Relaxed point defects in Ni12Pt2Si7 (P-6)

Each is one defect in a periodic cell, named by the atoms that it adds and removes. Nearby atoms may have rearranged, and its site needn't be the most stable one. Unless it was free, the lattice is the bulk crystal's, which may come from another functional.

One Pt vacancy (Ni48Pt7Si28), relaxed in PBEsol:
83
Lattice="-4.9666 8.6024 0 9.9332 0 0 0 0 -10.9989" pbc="T T T"
Ni 0.799 2.235 -9.652
Ni -3.431 6.793 -9.652
Ni 2.632 8.177 -9.652
Si 2.186 0.369 -9.62
Ni 4.615 0.863 -9.616
Si 8.52 1.709 -9.62
Ni 6.878 3.566 -9.616
Ni 3.406 4.174 -9.616
Pt 0 5.735 -9.625
Si 4.193 6.525 -9.62
Pt 0 0 -8.408
Ni 6.687 1.418 -8.251
Ni 2.851 2.102 -8.251
Si 4.967 2.867 -8.251
Ni -0.87 3.518 -8.253
Ni 5.361 5.082 -8.251
Ni 2.355 6.09 -8.253
Ni -1.485 7.597 -8.253
Si 1.437 3.99 -8.249
Si -2.23 5.363 -8.249
Si 0.792 7.852 -8.249
Si 2.212 0.375 -6.87
Ni 4.6 0.858 -6.872
Si 8.502 1.728 -6.87
Ni 0.787 2.213 -6.894
Ni 6.89 3.555 -6.872
Ni 3.41 4.189 -6.872
Pt 0 5.735 -6.875
Si 4.186 6.499 -6.87
Ni -3.444 6.815 -6.894
Ni 2.657 8.178 -6.894
Pt 0 0 -5.499
Ni 6.678 1.408 -5.499
Ni 2.847 2.115 -5.499
Si 4.967 2.867 -5.499
Ni -0.863 3.523 -5.499
Si 1.436 3.983 -5.499
Ni 5.375 5.08 -5.499
Si -2.235 5.367 -5.499
Ni 2.347 6.094 -5.499
Ni -1.484 7.588 -5.499
Si 0.799 7.854 -5.499
Si 2.212 0.375 -4.128
Ni 4.6 0.858 -4.127
Si 8.502 1.728 -4.128
Ni 0.787 2.213 -4.104
Ni 6.89 3.555 -4.127
Ni 3.41 4.189 -4.127
Pt 0 5.735 -4.124
Si 4.186 6.499 -4.128
Ni -3.444 6.815 -4.104
Ni 2.657 8.178 -4.104
Ni 6.687 1.418 -2.748
Ni 2.851 2.102 -2.748
Si 4.967 2.867 -2.748
Ni -0.87 3.518 -2.746
Si 1.437 3.99 -2.75
Ni 5.361 5.082 -2.748
Si -2.23 5.363 -2.75
Ni 2.355 6.09 -2.746
Ni -1.485 7.597 -2.746
Si 0.792 7.852 -2.75
Pt 0 0 -2.59
Si 2.186 0.369 -1.379
Ni 4.615 0.863 -1.383
Si 8.52 1.709 -1.379
Ni 6.878 3.566 -1.383
Ni 3.406 4.174 -1.383
Pt 0 5.735 -1.373
Si 4.193 6.525 -1.379
Ni 0.799 2.235 -1.347
Ni -3.431 6.793 -1.347
Ni 2.632 8.177 -1.347
Ni 6.713 1.435 0
Ni 2.853 2.072 0
Si 4.967 2.867 0
Ni -0.886 3.494 0
Si 1.443 3.992 0
Ni 5.334 5.096 0
Si -2.231 5.357 0
Ni 2.383 6.088 0
Ni -1.497 7.622 0
Si 0.788 7.856 0
